Relaxed structures: Pnma TiSi(001) on P63/mmc Co(0001)

2 cells of TiSi(001) on 9 of Co(0001), with [1-10] along [11-20]; the film is strained by +2.0% and −1.4% in the plane and −0.1% along its normal. The learned potential PET-MAD placed the film on the substrate, for up to three pairs of terminations. DFT then relaxed up to 6 Å on each side of the interface, with the rest of the substrate held and the rest of the film rigid, and the same atoms of each slab alone.

The interface (54 Co, 20 Si and 20 Ti atoms), relaxed in r2SCAN+rVV10:
94
Lattice="7.3988 0 0 -3.6994 6.4075 0 0 0 35.84" pbc="T T F"
Co 0 1.424 6.541
Co 2.466 1.424 6.541
Co 4.933 1.424 6.541
Co -1.233 3.56 6.541
Co 1.233 3.56 6.541
Co 3.699 3.56 6.541
Co -2.466 5.696 6.541
Co 0 5.696 6.541
Co 2.466 5.696 6.541
Co 1.233 0.712 8.542
Co 3.699 0.712 8.542
Co 6.166 0.712 8.542
Co 0 2.848 8.542
Co 2.466 2.848 8.542
Co 4.933 2.848 8.542
Co -1.233 4.984 8.542
Co 1.233 4.984 8.542
Co 3.699 4.984 8.542
Co 0 1.424 10.544
Co 2.466 1.424 10.544
Co 4.933 1.424 10.544
Co -1.233 3.56 10.544
Co 1.233 3.56 10.544
Co 3.699 3.56 10.544
Co -2.466 5.696 10.544
Co 0 5.696 10.544
Co 2.466 5.696 10.544
Co 1.234 0.705 12.519
Co 3.682 0.698 12.497
Co 6.162 0.711 12.504
Co -0.005 2.841 12.48
Co 2.457 2.83 12.521
Co 4.934 2.839 12.504
Co -1.236 4.983 12.518
Co 1.217 4.979 12.52
Co 3.695 4.977 12.513
Co 0.011 1.429 14.518
Co 4.845 1.375 14.516
Co 3.672 3.539 14.535
Co -1.225 3.567 14.517
Co 1.236 3.563 14.549
Co 2.432 5.685 14.534
Co -2.484 5.687 14.594
Co 2.456 1.391 14.661
Co -0.035 5.705 14.662
Co 6.122 0.752 16.372
Co 4.948 2.788 16.373
Co 3.597 4.924 16.446
Co 0.04 2.868 16.492
Co 1.133 0.682 16.591
Co 2.405 2.817 16.563
Co -1.307 4.908 16.591
Co 1.177 4.943 16.562
Co 3.642 0.678 16.916
Si -1.049 2.24 18.337
Si -2.687 5.566 18.388
Ti 3.999 3.102 18.495
Ti 2.221 6.178 18.493
Si 1.739 3.848 19.213
Si 3.636 0.672 19.363
Ti 1.14 1.438 19.434
Ti -0.647 4.534 19.434
Ti 5.646 1.831 20.785
Ti 3.796 5.035 20.788
Si 3.143 2.537 20.865
Si 1.306 5.719 20.864
Si 0.402 0.939 21.875
Si -1.449 4.145 21.875
Ti 2.876 0.233 21.968
Ti 1.017 3.432 21.957
Si -1.016 2.259 23.331
Ti 3.905 2.963 23.271
Si -2.866 5.462 23.331
Ti 2.054 6.17 23.27
Si 3.607 0.657 24.391
Si 1.758 3.861 24.391
Ti 1.132 1.369 24.458
Ti -0.718 4.573 24.458
Ti 5.645 1.835 25.759
Si 3.173 2.544 25.798
Ti 3.795 5.039 25.759
Si 1.323 5.748 25.798
Ti 2.862 0.227 26.905
Si 0.384 0.934 26.876
Ti 1.012 3.431 26.905
Si -1.466 4.138 26.876
Ti 3.881 2.953 28.208
Ti 2.031 6.157 28.208
Si -1.033 2.255 28.421
Si -2.883 5.459 28.421
Ti 1.294 1.463 29.256
Ti -0.556 4.667 29.256
Si 3.664 0.694 29.351
Si 1.815 3.898 29.351

The strained slab of Pnma TiSi(001) alone (20 Si and 20 Ti atoms), relaxed in r2SCAN+rVV10:
40
Lattice="7.3988 0 0 -3.6994 6.4075 0 0 0 24" pbc="T T F"
Si -0.999 2.267 6.47
Si -2.849 5.47 6.47
Ti 4.037 3.037 6.561
Ti 2.187 6.241 6.561
Si 3.585 0.639 7.402
Si 1.735 3.843 7.402
Ti 1.053 1.314 7.647
Ti -0.797 4.518 7.647
Ti 5.6 1.798 8.942
Ti 3.75 5.002 8.942
Si 3.118 2.502 8.958
Si 1.268 5.706 8.958
Ti 2.836 0.202 10.069
Si 0.356 0.907 10.05
Ti 0.986 3.406 10.069
Si -1.494 4.111 10.05
Ti 3.858 2.931 11.393
Ti 2.008 6.134 11.393
Si -1.058 2.227 11.471
Si -2.908 5.431 11.471
Si 3.565 0.625 12.531
Si 1.716 3.829 12.531
Ti 1.089 1.338 12.598
Ti -0.76 4.541 12.598
Ti 5.603 1.803 13.898
Si 3.131 2.513 13.938
Ti 3.753 5.007 13.898
Si 1.281 5.716 13.938
Ti 2.82 0.195 15.045
Si 0.342 0.902 15.016
Ti 0.971 3.399 15.045
Si -1.508 4.106 15.016
Ti 3.839 2.922 16.348
Ti 1.989 6.125 16.348
Si -1.075 2.223 16.561
Si -2.925 5.427 16.561
Ti 1.252 1.431 17.396
Ti -0.598 4.635 17.396
Si 3.622 0.662 17.491
Si 1.773 3.866 17.491
